Relaxed point defects in NaLi5Ga7AlSb2Te12 (P1)

Each is one defect in a periodic cell, named by the atoms that it adds and removes. Nearby atoms may have rearranged, and its site needn't be the most stable one. Unless it was free, the lattice is the bulk crystal's, which may come from another functional.

Na in place of one Sb atom (Al2Ga14Li10Na3Sb3Te24, charge -4), loosely relaxed in r2SCAN:
56
Lattice="0.035 -7.1296 9.1484 6.8765 -9.4032 -0.005 12.8625 9.395 0.0017" pbc="T T T"
Ga 9.963 0.09 0.047
Te 5.899 2.993 0.211
Te 15.771 3.141 0.369
Li 5.849 -1.885 0.572
Ga 8.091 -8.547 0.702
Li 15.972 -1.732 0.725
Na 1.959 -3.564 1.15
Sb 11.911 1.519 1.173
Na 11.854 -3.792 1.362
Te 7.992 -0.447 1.731
Te 18.161 -0.443 1.698
Ga 7.583 -6.054 1.793
Na 10.421 -6.75 2.044
Ga 10.818 3.897 1.979
Li 16.828 1.762 2.504
Li 6.906 1.94 2.538
Te 4.127 -2.209 2.632
Te 13.959 -2.157 2.582
Ga 9.491 -9.373 2.945
Te 9.48 -4.158 3.177
Te 12.689 5.258 3.182
Ga 12.859 0.133 3.313
Te 8.839 3.526 3.712
Te 5.749 -5.947 3.792
Ga 8.887 -1.712 3.881
Ga 18.688 -1.689 3.859
Te 14.785 1.576 4.329
Te 11.777 -7.949 4.406
Ga 14.969 -3.506 4.644
Ga 5.017 -3.592 4.661
Te 10.838 -0.275 4.994
Te 7.816 -9.84 5.065
Li 10.886 -5.472 5.192
Li 13.725 3.93 5.337
Li 6.912 -7.333 5.818
Sb 6.984 -2.058 5.792
Sb 16.825 -2.049 5.754
Li 9.999 2.269 5.892
Te 3.013 -4.017 6.294
Te 12.935 -4.026 6.287
Al 12.765 -9.064 6.522
Al 15.669 0.276 6.487
Te 8.971 -5.816 7.098
Li 8.799 -11.124 7.22
Li 12.023 -1.578 7.151
Te 18.808 -5.839 7.293
Te 4.802 -7.769 7.507
Te 14.735 -7.693 7.646
Ga 17.803 -3.55 7.745
Ga 8.006 -3.453 7.893
Te 13.742 0.249 8.123
Te 10.79 -9.376 8.238
Ga 13.868 -5.304 8.4
Ga 3.544 -5.561 8.486
Te 6.735 -11.471 8.995
Te 9.949 -1.97 8.988

Na in place of one Sb atom (Al2Ga14Li10Na3Sb3Te24, charge +1, atomic moments summing to 0.5 μB), relaxed in r2SCAN:
56
Lattice="0.035 -7.1296 9.1484 6.8765 -9.4032 -0.005 12.8625 9.395 0.0017" pbc="T T T"
Ga 9.946 -0.041 0.086
Te 15.827 2.777 0.346
Li 5.918 -1.969 0.549
Te 5.994 3.288 0.471
Li 15.763 -2.057 0.777
Sb 8.92 -7.738 1.111
Na 14.988 5.438 1.248
Sb 11.911 1.297 1.307
Na 12.34 -3.302 1.572
Te 17.794 -0.311 1.599
Te 7.941 -0.49 1.737
Ga 7.736 -5.371 1.779
Ga 10.679 3.609 2.014
Te 4.076 -2.144 2.564
Li 6.94 1.879 2.603
Li 4.018 -7.384 2.72
Ga 6.473 -11.099 3.04
Te 9.728 -4.098 3.011
Ga 9.96 -9.198 3.169
Te 12.586 5.192 3.17
Te 14.601 -2.056 3.286
Ga 12.921 -0.018 3.487
Te 5.919 -5.761 3.679
Ga 8.9 -1.766 3.821
Te 8.875 3.358 3.868
Te 11.784 -7.817 4.439
Te 14.688 1.834 4.362
Ga 5.154 -3.423 4.62
Te 7.833 -9.743 4.785
Te 10.872 -0.507 5.074
Li 10.83 -5.364 5.227
Ga 15.454 -3.773 5.35
Li 0.986 -5.171 5.383
Li 6.937 -7.187 5.744
Na 4.682 -10.471 5.778
Sb 7.06 -2.046 5.793
Li 9.8 1.849 5.942
Te 3.153 -3.869 6.303
Al 12.645 -9.16 6.55
Te 13.025 -4.16 6.452
Al 2.504 -8.158 6.719
Te 18.682 -5.934 6.931
Li 8.71 -11.021 7.113
Te 8.941 -5.894 7.146
Li 11.953 -1.787 7.23
Ga 17.341 -3.683 7.4
Te 4.828 -7.529 7.608
Te 14.604 -7.912 7.762
Ga 7.968 -3.558 7.856
Te 10.71 -9.524 8.288
Te 13.748 0.146 8.311
Ga 4.047 -5.058 8.447
Ga 13.759 -5.533 8.519
Te 6.53 -11.596 8.709
Ga 6.951 -16.2 9.104
Te 9.899 -2.18 9.054

Na in place of one Sb atom (Al2Ga14Li10Na3Sb3Te24, charge +3, atomic moments summing to 0.5 μB), relaxed in r2SCAN:
56
Lattice="0.035 -7.1296 9.1484 6.8765 -9.4032 -0.005 12.8625 9.395 0.0017" pbc="T T T"
Ga 10.064 0.023 0.142
Na 9.732 -5.345 0.345
Te 5.912 2.966 0.286
Te 15.783 3.075 0.397
Li 6.162 -1.945 0.574
Li 15.747 -1.953 0.661
Sb 11.964 1.474 1.23
Na 12.197 -3.672 1.406
Na 2.024 -3.741 1.522
Te 8.114 -0.547 1.801
Te 17.778 -0.476 1.771
Ga 10.682 3.726 1.975
Ga 7.208 -4.18 2.484
Li 6.869 1.708 2.542
Li 4.036 -7.416 2.576
Te 4.285 -2.234 2.632
Te 14.095 -2.056 2.76
Te 9.779 -4.147 3.24
Te 12.571 5.104 3.212
Ga 12.88 0.162 3.389
Te 8.679 3.469 3.65
Ga 18.667 -1.922 3.791
Ga 10.139 -9.698 3.893
Ga 9.094 -1.695 3.942
Te 5.808 -5.843 3.97
Te 14.85 1.631 4.378
Te 11.815 -7.864 4.503
Ga 14.955 -3.597 4.702
Te 7.753 -9.698 4.758
Ga 5.143 -3.466 4.816
Te 10.922 -0.236 5.109
Li 1.055 -5.44 5.29
Li 10.8 -5.49 5.368
Sb 16.871 -2.129 5.798
Sb 7.124 -2.031 5.834
Li 9.752 2.154 5.752
Li 7.016 -7.302 5.927
Te 12.948 -4.111 6.318
Te 2.976 -3.826 6.377
Al 15.677 0.255 6.394
Al 12.827 -9.107 6.625
Te 18.74 -5.888 6.977
Li 8.654 -10.655 7.135
Li 11.879 -1.779 7.139
Te 8.948 -5.92 7.23
Te 4.835 -7.894 7.6
Te 14.752 -7.728 7.695
Ga 4.54 -5.392 7.677
Ga 8.065 -3.535 7.841
Ga 17.732 -3.601 7.868
Te 13.84 -0.168 8.244
Te 10.815 -9.457 8.279
Ga 13.848 -5.368 8.42
Ga 12.394 1.843 8.83
Te 6.861 -11.659 8.989
Te 9.881 -2.085 9.018

Na in place of one Sb atom (Al2Ga14Li10Na3Sb3Te24, charge -1, atomic moments summing to 0.6 μB), loosely relaxed in r2SCAN:
56
Lattice="0.035 -7.1296 9.1484 6.8765 -9.4032 -0.005 12.8625 9.395 0.0017" pbc="T T T"
Te 5.983 3.03 0.364
Ga 6.926 -9.436 0.496
Li 15.843 -1.878 0.506
Li 5.866 -1.816 0.652
Sb 12.113 1.502 1.031
Na 11.751 -3.82 1.277
Sb 8.898 -7.851 1.389
Na 2.275 -4.071 1.467
Te 8.088 -0.449 1.683
Te 17.689 -0.43 1.925
Ga 10.885 3.718 1.911
Ga 7.732 -5.5 2.081
Li 3.994 -7.305 2.395
Te 13.961 -2.296 2.42
Li 7.022 1.879 2.608
Te 4.067 -2.059 2.724
Ga 12.894 -0.027 3.126
Te 12.639 5.243 3.131
Te 9.664 -4.153 3.301
Ga 9.775 -9.225 3.557
Te 8.981 3.484 3.676
Ga 8.914 -1.703 3.837
Te 5.78 -5.802 3.852
Ga 18.195 -2.034 4.266
Te 11.843 -7.751 4.419
Ga 15.618 -3.298 4.351
Te 14.976 1.097 4.373
Ga 5.099 -3.407 4.737
Li 1.322 -5.572 4.879
Te 10.923 -0.323 4.888
Te 7.625 -9.766 5.019
Li 11.068 -5.29 5.401
Sb 7.056 -1.981 5.8
Li 10.17 2.188 5.781
Li 6.701 -7.336 5.961
Te 13.353 -3.835 6.149
Te 3.045 -3.901 6.357
Al 12.847 -8.983 6.49
Na 15.871 -1.668 6.939
Al 14.633 1.536 6.897
Ga 5.666 -12.794 7.005
Te 8.924 -5.885 7.055
Li 11.852 -1.729 7.053
Li 8.855 -10.879 7.164
Te 12.54 3.233 7.163
Te 14.868 -7.653 7.493
Te 4.339 -7.665 7.65
Ga 7.98 -3.545 7.806
Te 10.878 -9.332 8.164
Ga 14.119 -5.219 8.233
Ga 3.87 -5.207 8.511
Te 13.6 -0.154 8.573
Te 9.892 -2.135 8.942
Te 16.326 -4.061 9.027
Te 6.949 -11.404 9.075
Ga 10.111 -7.009 9.138

Na in place of one Sb atom (Al2Ga14Li10Na3Sb3Te24, charge -3, atomic moments summing to 0.6 μB), loosely relaxed in r2SCAN:
56
Lattice="0.035 -7.1296 9.1484 6.8765 -9.4032 -0.005 12.8625 9.395 0.0017" pbc="T T T"
Ga 9.971 0.089 0.057
Te 5.836 2.968 0.215
Te 15.777 3.102 0.34
Li 5.847 -1.827 0.588
Li 16.056 -1.676 0.696
Ga 8.163 -8.453 0.824
Na 14.8 5.759 1.145
Sb 11.916 1.518 1.171
Na 11.856 -3.786 1.373
Te 7.995 -0.443 1.739
Te 18.287 -0.364 1.715
Ga 7.489 -5.982 1.779
Na 10.362 -6.787 2.012
Ga 10.785 3.876 1.989
Te 14.014 -2.162 2.545
Li 16.809 1.76 2.492
Li 6.891 1.941 2.546
Te 4.1 -2.249 2.615
Ga 9.488 -9.452 3.015
Te 9.436 -4.208 3.148
Te 12.661 5.258 3.17
Ga 12.871 0.1 3.292
Te 5.722 -5.964 3.796
Te 8.837 3.501 3.75
Ga 8.878 -1.732 3.869
Ga 18.707 -1.685 3.869
Te 14.785 1.557 4.319
Te 11.716 -7.959 4.377
Ga 14.961 -3.514 4.634
Ga 5.016 -3.597 4.66
Te 10.858 -0.324 4.983
Te 7.826 -9.847 5.109
Li 10.876 -5.458 5.195
Li 13.716 3.913 5.295
Sb 16.825 -2.054 5.739
Li 6.961 -7.317 5.801
Sb 6.963 -2.066 5.777
Li 10.067 2.262 5.93
Te 2.988 -4.031 6.274
Te 12.919 -3.976 6.289
Al 12.738 -9.071 6.503
Al 15.699 0.282 6.475
Te 8.961 -5.814 7.114
Li 12.047 -1.508 7.228
Li 8.814 -11.136 7.258
Te 18.911 -5.803 7.357
Te 4.844 -7.754 7.478
Te 14.715 -7.692 7.604
Ga 17.807 -3.541 7.734
Ga 7.955 -3.475 7.869
Te 10.787 -9.378 8.238
Te 13.829 0.337 8.178
Ga 3.531 -5.6 8.392
Ga 13.848 -5.307 8.37
Te 6.706 -11.422 9.002
Te 9.879 -2.001 9.003

Na in place of one Ga atom (Al2Ga13Li10Na3Sb4Te24, charge -2), relaxed in r2SCAN:
56
Lattice="0.035 -7.1296 9.1484 6.8765 -9.4032 -0.005 12.8625 9.395 0.0017" pbc="T T T"
Ga 10.144 0.085 0.031
Ga 6.991 -9.293 0.131
Te 6.04 3.067 0.337
Te 15.837 2.992 0.388
Li 5.941 -1.831 0.639
Li 15.79 -1.842 0.684
Sb 8.96 -7.853 1.208
Na 11.96 -3.7 1.228
Sb 12.01 1.515 1.202
Na 14.771 5.571 1.345
Te 8.088 -0.466 1.657
Te 17.932 -0.503 1.835
Ga 7.794 -5.529 1.979
Na 10.69 4.142 2.047
Te 4.017 -2.103 2.567
Li 7.084 1.912 2.567
Li 16.849 1.852 2.614
Te 14.06 -2.289 2.707
Te 9.715 -4.144 3.142
Ga 12.908 -0.003 3.175
Ga 9.873 -9.216 3.369
Te 12.866 5.382 3.517
Te 5.835 -5.831 3.731
Ga 8.928 -1.711 3.803
Ga 6.018 -11.096 3.999
Te 15.572 -5.927 4.03
Te 11.876 -7.795 4.333
Te 14.784 1.509 4.384
Ga 5.067 -3.442 4.577
Ga 14.94 -3.601 4.838
Te 10.899 -0.342 4.898
Te 7.855 -9.5 5.063
Li 10.974 -5.38 5.277
Li 1.102 -5.49 5.396
Sb 6.999 -2.044 5.674
Sb 16.878 -2.03 5.843
Li 6.897 -7.084 5.913
Li 9.949 2.078 5.91
Te 3.128 -3.965 6.338
Al 12.792 -9.071 6.453
Te 12.917 -3.879 6.502
Al 15.711 0.322 6.529
Li 8.827 -11.021 7.096
Te 9.014 -5.819 7.097
Te 18.839 -5.855 7.173
Li 11.795 -1.518 7.156
Te 14.731 -7.768 7.634
Te 4.813 -7.679 7.625
Ga 7.993 -3.468 7.732
Ga 17.809 -3.531 7.865
Te 10.793 -9.397 8.105
Te 13.765 0.062 8.257
Ga 13.836 -5.433 8.415
Ga 4.032 -5.279 8.417
Te 9.693 -1.868 8.739
Te 6.847 -11.444 8.998

Na in place of one Ga atom (Al2Ga13Li10Na3Sb4Te24, charge -1, atomic moments summing to 0.6 μB), relaxed in r2SCAN:
56
Lattice="0.035 -7.1296 9.1484 6.8765 -9.4032 -0.005 12.8625 9.395 0.0017" pbc="T T T"
Ga 10.135 0.09 0.022
Ga 6.996 -9.3 0.143
Te 6.02 3.067 0.334
Te 15.859 2.982 0.396
Li 5.929 -1.832 0.651
Li 15.784 -1.793 0.698
Sb 8.956 -7.854 1.216
Na 11.948 -3.701 1.233
Sb 12.037 1.483 1.179
Na 14.763 5.546 1.371
Te 8.091 -0.447 1.655
Te 17.929 -0.51 1.838
Ga 7.784 -5.535 1.988
Na 10.703 4.121 2.003
Te 4.011 -2.12 2.582
Li 16.85 1.837 2.633
Li 7.066 1.912 2.559
Te 14.048 -2.283 2.705
Te 9.708 -4.142 3.136
Ga 12.909 0.007 3.214
Ga 9.857 -9.233 3.363
Te 12.826 5.367 3.533
Te 5.835 -5.853 3.745
Ga 8.919 -1.718 3.787
Ga 6.009 -11.089 4.012
Te 15.538 -5.878 4.027
Te 11.86 -7.801 4.317
Te 14.78 1.512 4.399
Ga 5.05 -3.477 4.582
Ga 14.932 -3.529 4.876
Te 10.889 -0.349 4.904
Te 7.856 -9.515 5.075
Li 10.975 -5.377 5.25
Li 1.131 -5.48 5.402
Sb 6.982 -2.047 5.65
Li 10.084 2.117 5.84
Li 6.896 -7.104 5.917
Sb 16.888 -2.011 5.872
Al 12.786 -9.075 6.422
Te 3.129 -3.95 6.356
Te 12.912 -3.901 6.514
Al 15.705 0.335 6.555
Li 8.84 -11.007 7.123
Te 9.022 -5.822 7.079
Te 18.874 -5.84 7.177
Li 11.802 -1.532 7.182
Te 14.802 -7.749 7.491
Te 4.816 -7.679 7.633
Ga 7.929 -3.513 7.699
Ga 17.835 -3.524 7.882
Te 10.823 -9.379 8.109
Te 13.759 0.05 8.278
Ga 13.886 -5.447 8.423
Ga 4.013 -5.295 8.422
Te 9.607 -1.848 8.7
Te 6.856 -11.433 9.013

Na in place of one Al atom (AlGa14Li10Na3Sb4Te24, charge -2), relaxed in r2SCAN:
56
Lattice="0.035 -7.1296 9.1484 6.8765 -9.4032 -0.005 12.8625 9.395 0.0017" pbc="T T T"
Ga 6.936 -9.44 0.167
Te 15.921 2.996 0.293
Te 5.97 3.29 0.475
Li 5.992 -1.939 0.694
Li 15.884 -1.823 0.659
Sb 11.914 1.485 1.114
Sb 8.944 -7.942 1.199
Na 2.157 -3.785 1.264
Na 11.861 -3.478 1.348
Te 8.021 -0.446 1.723
Te 17.821 -0.324 1.884
Ga 7.772 -5.632 1.996
Ga 10.854 3.837 1.988
Li 3.921 -7.395 2.645
Li 6.993 1.926 2.571
Te 4.155 -2.165 2.705
Te 14.082 -2.134 2.674
Te 12.723 5.292 3.142
Te 9.646 -4.147 3.174
Ga 12.89 0.151 3.25
Ga 9.849 -9.3 3.342
Te 5.867 -5.869 3.821
Ga 8.911 -1.705 3.85
Te 8.921 3.501 3.751
Ga 18.713 -1.773 3.876
Te 14.563 1.885 4.062
Te 11.802 -7.798 4.373
Ga 15.159 -3.499 4.709
Ga 5.136 -3.501 4.751
Te 10.882 -0.35 4.95
Te 7.839 -9.744 5.001
Li 10.921 -5.378 5.272
Li 0.977 -5.305 5.307
Sb 7.042 -1.992 5.814
Li 6.903 -7.274 5.938
Sb 16.962 -1.994 5.853
Li 9.962 2.101 5.866
Te 13.051 -3.991 6.283
Te 3.16 -4.024 6.425
Al 12.737 -9.03 6.488
Na 15.568 0.658 6.468
Te 18.893 -5.973 7.139
Te 8.91 -5.739 7.069
Li 11.874 -1.654 7.134
Li 8.848 -11.079 7.153
Te 14.713 -7.719 7.613
Ga 17.885 -3.642 7.696
Te 5.033 -7.628 7.836
Ga 7.963 -3.435 7.916
Te 10.724 -9.317 8.138
Ga 13.886 -5.318 8.38
Te 13.564 -0.057 8.421
Ga 4.141 -5.348 8.512
Te 6.849 -11.555 9.004
Te 9.905 -2.036 9.009
Ga 9.979 -6.975 9.126

Na in place of one Al atom (AlGa14Li10Na3Sb4Te24, charge -1, atomic moments summing to 0.6 μB), relaxed in r2SCAN:
56
Lattice="0.035 -7.1296 9.1484 6.8765 -9.4032 -0.005 12.8625 9.395 0.0017" pbc="T T T"
Ga 6.917 -9.326 0.214
Te 15.858 3.032 0.347
Te 5.959 3.259 0.501
Li 15.902 -1.809 0.649
Na 2.526 -3.473 0.673
Li 5.998 -1.959 0.812
Sb 11.889 1.479 1.079
Sb 8.958 -7.943 1.266
Na 11.894 -3.492 1.387
Te 8.003 -0.432 1.757
Te 17.828 -0.325 1.922
Ga 10.914 3.869 1.914
Ga 7.747 -5.65 2.063
Li 7.049 1.965 2.618
Te 14.108 -2.086 2.685
Li 16.702 2 2.724
Te 12.952 5.374 2.748
Te 4.12 -2.206 2.78
Te 9.636 -4.159 3.183
Ga 12.811 0.143 3.239
Ga 9.872 -9.319 3.402
Te 9.034 3.539 3.737
Te 5.847 -5.916 3.884
Ga 18.848 -1.831 3.851
Ga 8.861 -1.737 3.859
Te 14.409 1.944 4.125
Te 11.819 -7.803 4.391
Ga 15.182 -3.493 4.691
Ga 5.114 -3.553 4.809
Te 10.831 -0.361 4.942
Te 7.871 -9.778 5.063
Li 0.897 -5.124 5.236
Li 10.906 -5.391 5.283
Sb 17.062 -2.064 5.803
Sb 7.009 -2.016 5.833
Li 9.97 2.1 5.881
Li 6.86 -7.333 6.022
Te 13.08 -4.01 6.257
Na 15.655 0.592 6.383
Al 12.728 -9.043 6.51
Te 3.146 -4.082 6.477
Te 18.88 -5.92 7.146
Te 8.892 -5.771 7.08
Li 11.773 -1.757 7.079
Li 8.862 -11.127 7.23
Te 14.726 -7.728 7.61
Ga 17.859 -3.628 7.788
Te 4.981 -7.705 7.941
Ga 7.923 -3.475 7.915
Te 10.734 -9.342 8.178
Te 13.37 0.08 8.219
Ga 13.882 -5.342 8.367
Ga 4.129 -5.388 8.565
Te 9.855 -2.041 8.981
Te 6.829 -11.561 9.073
Ga 9.942 -7.015 9.138

Li in place of one Te atom (Al2Ga14Li11Na2Sb4Te23, charge +1), relaxed in r2SCAN:
56
Lattice="0.035 -7.1296 9.1484 6.8765 -9.4032 -0.005 12.8625 9.395 0.0017" pbc="T T T"
Ga 10.054 0.09 0.096
Te 15.968 3.083 0.384
Te 5.906 3.189 0.47
Li 6.039 -1.764 0.605
Li 15.718 -1.844 0.678
Sb 9.007 -7.951 1.105
Sb 11.981 1.561 1.197
Na 2.111 -3.705 1.324
Ga 7.46 -5.877 1.6
Te 17.906 -0.446 1.702
Na 11.251 -3.839 1.779
Te 8.175 -0.563 1.772
Ga 10.767 3.864 1.981
Li 4.108 -7.491 2.613
Te 13.764 -2.269 2.556
Te 4.186 -2.042 2.608
Li 7.032 1.787 2.562
Te 12.688 5.26 3.153
Ga 12.851 0.08 3.323
Ga 9.882 -9.23 3.356
Te 15.713 -5.859 3.741
Ga 9.338 -2.132 3.747
Te 6.033 -5.696 3.768
Ga 18.801 -1.729 3.8
Te 14.854 1.527 4.305
Te 11.812 -7.747 4.396
Ga 14.977 -3.467 4.569
Li 8.288 -4.401 4.695
Ga 5.186 -3.22 4.724
Te 7.856 -9.695 4.966
Te 10.845 -0.228 4.976
Li 1.104 -5.451 5.176
Sb 16.892 -1.999 5.695
Li 11.171 -5.54 5.765
Sb 7.199 -1.876 5.774
Li 9.924 2.202 5.84
Li 6.944 -7.277 5.875
Te 3.163 -3.956 6.252
Te 13.085 -3.832 6.402
Al 12.785 -8.983 6.542
Al 15.744 0.364 6.468
Te 18.898 -5.842 7.025
Li 8.98 -10.98 7.102
Li 11.827 -1.523 7.13
Te 8.872 -5.731 7.161
Te 4.846 -7.665 7.592
Te 14.746 -7.615 7.624
Ga 17.808 -3.553 7.69
Ga 7.894 -3.357 7.931
Te 13.823 0.02 8.203
Te 10.871 -9.363 8.276
Ga 4.086 -5.251 8.331
Ga 13.931 -5.247 8.446
Te 6.845 -11.42 8.851
Te 9.864 -1.992 9.021
Ga 0.141 -7.074 9.133

Li in place of one Te atom (Al2Ga14Li11Na2Sb4Te23, charge +3), relaxed in r2SCAN:
56
Lattice="0.035 -7.1296 9.1484 6.8765 -9.4032 -0.005 12.8625 9.395 0.0017" pbc="T T T"
Ga 6.872 -9.261 0.016
Ga 10.031 -0.001 0.158
Te 6.005 2.639 0.229
Te 15.831 2.992 0.461
Li 15.699 -1.843 0.641
Li 6.163 -2.019 0.884
Sb 11.916 1.514 1.208
Sb 8.758 -7.87 1.317
Na 12.003 -4.04 1.353
Na 14.858 5.533 1.459
Te 17.833 -0.494 1.719
Te 8.059 -0.42 1.856
Ga 10.694 3.798 2.044
Ga 7.64 -5.499 2.055
Te 4.104 -2.174 2.61
Te 13.926 -2.232 2.639
Li 16.861 1.818 2.674
Li 6.862 1.85 2.756
Te 9.612 -4.184 3.21
Te 12.579 5.214 3.243
Ga 12.766 0.021 3.275
Ga 9.849 -9.366 3.363
Te 15.644 -5.929 3.789
Ga 18.761 -1.733 3.804
Ga 8.944 -1.722 3.938
Te 5.79 -5.851 3.952
Te 14.707 1.528 4.354
Te 11.646 -7.797 4.482
Li 8.428 -6.841 4.682
Ga 14.97 -3.551 4.667
Ga 5.14 -3.39 4.703
Te 7.784 -9.671 4.972
Te 10.877 -0.364 5.079
Li 13.759 3.899 5.293
Li 10.978 -5.279 5.362
Sb 16.914 -2.103 5.777
Sb 7.016 -1.945 5.834
Li 9.82 2.06 5.866
Al 15.273 -0.075 6.245
Te 3.044 -4.054 6.274
Te 13.018 -3.892 6.419
Al 12.642 -9.025 6.605
Li 6.253 -5.827 6.804
Li 8.818 -11.018 7.109
Te 18.717 -5.883 7.08
Te 9.018 -5.83 7.189
Li 11.934 -1.559 7.321
Te 14.63 -7.695 7.634
Ga 8.066 -3.431 7.807
Ga 17.733 -3.591 7.886
Te 10.75 -9.482 8.339
Ga 13.853 -5.327 8.433
Te 13.942 0.097 8.4
Ga 3.594 -4.589 8.692
Te 6.809 -11.54 8.987
Te 9.829 -2.018 9.083

Li in place of one Te atom (Al2Ga14Li11Na2Sb4Te23, charge -1), relaxed in r2SCAN:
56
Lattice="0.035 -7.1296 9.1484 6.8765 -9.4032 -0.005 12.8625 9.395 0.0017" pbc="T T T"
Ga 0.168 0.056 0
Ga 9.997 0.061 0.112
Te 15.948 3.075 0.366
Te 5.86 3.138 0.486
Li 6.047 -1.844 0.583
Li 15.657 -1.839 0.695
Sb 8.912 -7.859 1.11
Sb 11.937 1.563 1.19
Na 2.113 -3.7 1.311
Te 17.892 -0.474 1.668
Ga 8.292 -5.17 1.821
Na 11.108 -3.91 1.821
Te 8.186 -0.641 1.843
Ga 10.748 3.876 1.977
Li 4.232 -7.44 2.596
Te 13.662 -2.252 2.565
Te 4.214 -2.11 2.624
Li 7.001 1.731 2.562
Te 12.676 5.255 3.146
Ga 9.855 -9.274 3.186
Ga 12.847 0.147 3.344
Te 15.667 -5.843 3.717
Te 6.098 -5.67 3.671
Ga 18.776 -1.717 3.793
Ga 9.425 -2.109 3.939
Te 14.905 1.538 4.285
Te 11.759 -7.796 4.385
Li 8.44 -4.535 4.488
Ga 14.938 -3.443 4.555
Ga 5.208 -3.397 4.725
Te 7.87 -9.704 4.901
Te 10.878 -0.072 5.047
Li 1.11 -5.451 5.202
Li 11.132 -5.59 5.748
Sb 16.881 -2.035 5.696
Li 6.88 -7.255 5.767
Sb 7.135 -1.912 5.792
Li 9.876 2.31 5.876
Te 3.161 -3.973 6.301
Te 13.033 -3.855 6.386
Al 12.726 -9.036 6.531
Al 15.77 0.339 6.457
Te 18.889 -5.845 7.042
Li 8.906 -10.996 7.073
Li 11.813 -1.508 7.132
Te 8.835 -5.754 7.16
Te 4.875 -7.707 7.567
Te 14.683 -7.626 7.618
Ga 17.885 -3.518 7.743
Ga 7.824 -3.383 7.934
Te 13.832 -0.004 8.171
Te 10.833 -9.387 8.298
Ga 3.991 -5.352 8.395
Ga 13.905 -5.245 8.448
Te 6.858 -11.425 8.839
Te 9.814 -2 9.017

Li in place of one Te atom (Al2Ga14Li11Na2Sb4Te23, charge -3), loosely relaxed in r2SCAN:
56
Lattice="0.035 -7.1296 9.1484 6.8765 -9.4032 -0.005 12.8625 9.395 0.0017" pbc="T T T"
Ga 7.194 -9.184 0.132
Ga 9.942 0.099 0.105
Te 15.81 3.232 0.353
Te 5.984 3.087 0.521
Li 15.851 -1.853 0.69
Li 5.619 -1.388 0.76
Sb 9.243 -7.925 1.217
Na 1.937 -3.488 1.177
Sb 11.918 1.506 1.203
Na 11.619 -3.862 1.503
Ga 7.092 -5.704 1.738
Te 17.96 -0.36 1.715
Te 8.005 -0.476 1.846
Ga 10.813 3.847 2.029
Li 4.015 -7.376 2.576
Te 13.871 -2.227 2.561
Li 6.983 1.913 2.709
Te 4.17 -2.41 2.837
Te 12.678 5.323 3.184
Ga 9.843 -9.508 3.259
Te 9.294 -4.308 3.256
Ga 12.852 0.082 3.339
Te 8.936 3.458 3.83
Ga 18.677 -1.67 3.877
Ga 8.809 -1.844 3.978
Te 14.738 1.623 4.255
Li 8.317 -6.843 4.408
Te 5.643 -6.135 4.428
Te 11.704 -7.892 4.475
Ga 14.983 -3.525 4.617
Te 7.852 -9.766 5.042
Te 10.812 -0.375 5.016
Ga 4.988 -3.685 5.062
Li 1.047 -5.368 5.313
Li 10.804 -5.39 5.36
Sb 16.7 -1.849 5.683
Sb 6.945 -2.056 5.946
Li 10.074 2.187 5.998
Te 12.952 -4.005 6.337
Al 3.222 -8.574 6.509
Al 12.712 -9.06 6.601
Li 5.978 -7.795 6.719
Te 3.067 -4.147 6.754
Te 8.745 -5.924 7.204
Li 11.977 -1.586 7.183
Li 8.787 -11.098 7.269
Te 18.862 -5.587 7.252
Ga 4.881 -12.606 7.708
Te 14.714 -7.676 7.656
Ga 7.911 -3.503 8.026
Te 13.838 0.264 8.01
Te 10.76 -9.374 8.318
Ga 4.413 -6.116 8.336
Ga 13.875 -5.277 8.441
Te 6.494 -10.78 8.685
Te 9.922 -2.07 9.023

Li in place of one Te atom (Al2Ga14Li11Na2Sb4Te23, charge +2, atomic moments summing to 0.4 μB), relaxed in r2SCAN:
56
Lattice="0.035 -7.1296 9.1484 6.8765 -9.4032 -0.005 12.8625 9.395 0.0017" pbc="T T T"
Ga 10.099 0.097 0.112
Te 15.989 3.068 0.371
Te 5.882 3.19 0.468
Li 5.996 -1.841 0.576
Li 15.721 -1.829 0.684
Sb 9.016 -7.989 1.074
Sb 11.994 1.586 1.197
Na 2.086 -3.735 1.294
Ga 7.448 -5.935 1.532
Na 11.31 -3.778 1.72
Te 8.143 -0.581 1.748
Te 17.908 -0.439 1.685
Ga 10.764 3.876 1.997
Li 4.158 -7.474 2.625
Te 13.778 -2.255 2.56
Te 4.172 -2.074 2.576
Li 7.015 1.81 2.553
Te 12.685 5.258 3.147
Ga 9.868 -9.263 3.335
Ga 12.912 0.113 3.282
Te 15.702 -5.868 3.733
Te 6.129 -5.693 3.766
Ga 18.793 -1.733 3.775
Ga 9.108 -1.663 3.954
Te 14.888 1.55 4.297
Te 11.805 -7.774 4.372
Ga 14.978 -3.474 4.572
Ga 5.161 -3.274 4.661
Li 8.304 -4.331 4.816
Te 7.855 -9.721 4.949
Te 10.945 -0.171 5.043
Li 1.109 -5.443 5.162
Sb 16.894 -2.009 5.676
Li 6.962 -7.319 5.873
Li 11.207 -5.668 5.889
Sb 7.094 -1.894 5.852
Li 9.895 2.248 5.862
Te 3.174 -3.969 6.236
Te 13.072 -3.861 6.386
Al 12.761 -8.935 6.544
Al 15.755 0.354 6.455
Te 18.909 -5.858 6.997
Li 8.976 -11.006 7.071
Te 8.85 -5.756 7.205
Li 11.851 -1.576 7.177
Te 4.867 -7.685 7.575
Te 14.737 -7.62 7.636
Ga 17.807 -3.576 7.657
Ga 7.914 -3.382 7.992
Te 13.827 0.006 8.178
Te 10.842 -9.354 8.261
Ga 4.092 -5.282 8.306
Ga 13.947 -5.238 8.439
Te 6.847 -11.45 8.814
Te 9.862 -1.983 9.03
Ga 0.138 -7.095 9.107
